Relaxed crystal structures

Li2BaMg2Si2 (R-3m), relaxed in PBE:
{"group": "R-3m", "cell": {"a": 4.568, "c": 26.17}, "sites": [["Li", "6c", 0, 0, 0.4305], ["Ba", "3a", 0, 0, 0], ["Mg", "6c", 0, 0, 0.1358], ["Si", "6c", 0, 0, 0.2422]]}

Li7AlSi2 (R-3m), relaxed in PBE:
{"group": "R-3m", "cell": {"a": 4.416, "c": 25.982}, "sites": [["Al", "3a", 0, 0, 0], ["Si", "6c", 0, 0, 0.0967], ["Li", "6c", 0, 0, 0.1967], ["Li", "6c", 0, 0, 0.2891], ["Li", "6c", 0, 0, 0.3971], ["Li", "3b", 0, 0, 0.5]]}

Li7AlSi2 (P21/m), relaxed in PBE:
{"group": "P2_1/m", "cell": {"a": 8.679, "b": 4.453, "c": 7.977, "beta": 105.84}, "sites": [["Al", "2e", 0.7788, 0.25, 0.621], ["Si", "2e", 0.0699, 0.25, 0.7938], ["Si", "2e", 0.578, 0.25, 0.7982], ["Li", "2e", 0.2803, 0.25, 0.6174], ["Li", "2e", 0.8728, 0.25, 0.0003], ["Li", "2e", 0.3772, 0.25, -0.0034], ["Li", "2e", 0.1658, 0.25, 0.1711], ["Li", "2e", 0.6781, 0.25, 0.2014], ["Li", "2e", 0.985, 0.25, 0.4026], ["Li", "2e", 0.4663, 0.25, 0.3987]]}

Li7MgSi2 (P21/m), relaxed in PBE:
{"group": "P2_1/m", "cell": {"a": 9.043, "b": 4.534, "c": 8.026, "beta": 106.41}, "sites": [["Mg", "2e", 0.7796, 0.25, 0.6198], ["Si", "2e", 0.0766, 0.25, 0.7939], ["Si", "2e", 0.5729, 0.25, 0.7982], ["Li", "2e", 0.2853, 0.25, 0.6359], ["Li", "2e", 0.8749, 0.25, 0.0086], ["Li", "2e", 0.3788, 0.25, 1.005], ["Li", "2e", 0.1636, 0.25, 0.1561], ["Li", "2e", 0.6711, 0.25, 0.1791], ["Li", "2e", 0.9828, 0.25, 0.3972], ["Li", "2e", 0.4657, 0.25, 0.3935]]}

Li7Si2B2 (R-3m), relaxed in PBE:
{"group": "R-3m", "cell": {"a": 4.262, "c": 26.787}, "sites": [["B", "6c", 0, 0, 0.0292], ["Si", "6c", 0, 0, 0.1022], ["Li", "6c", 0, 0, 0.1979], ["Li", "6c", 0, 0, 0.3008], ["Li", "6c", 0, 0, 0.4015], ["Li", "3b", 0, 0, 0.5]]}

Li6BeSi2 (R-3m), relaxed in PBE:
{"group": "R-3m", "cell": {"a": 4.445, "c": 24.481}, "sites": [["Be", "3a", 0, 0, 0], ["Si", "6c", 0, 0, 0.0863], ["Li", "6c", 0, 0, 0.1921], ["Li", "6c", 0, 0, 0.2979], ["Li", "6c", 0, 0, 0.4208]]}

Li5AlSi (R3m), relaxed in PBE:
{"group": "R3m", "cell": {"a": 4.464, "c": 18.703}, "sites": [["Al", "3a", 0, 0, 0.068], ["Si", "3a", 0, 0, 0.9356], ["Li", "3a", 0, 0, 0.2163], ["Li", "3a", 0, 0, 0.3496], ["Li", "3a", 0, 0, 0.5044], ["Li", "3a", 0, 0, 0.6467], ["Li", "3a", 0, 0, 0.7974]]}

LiBeAs (P4/nmm), relaxed in PBE:
{"group": "P4/nmm", "origin": 2, "cell": {"a": 3.742, "c": 6.199}, "sites": [["Be", "2a", 0.75, 0.25, 0], ["As", "2c", 0.25, 0.25, 0.2243], ["Li", "2c", 0.25, 0.25, 0.6539]]}
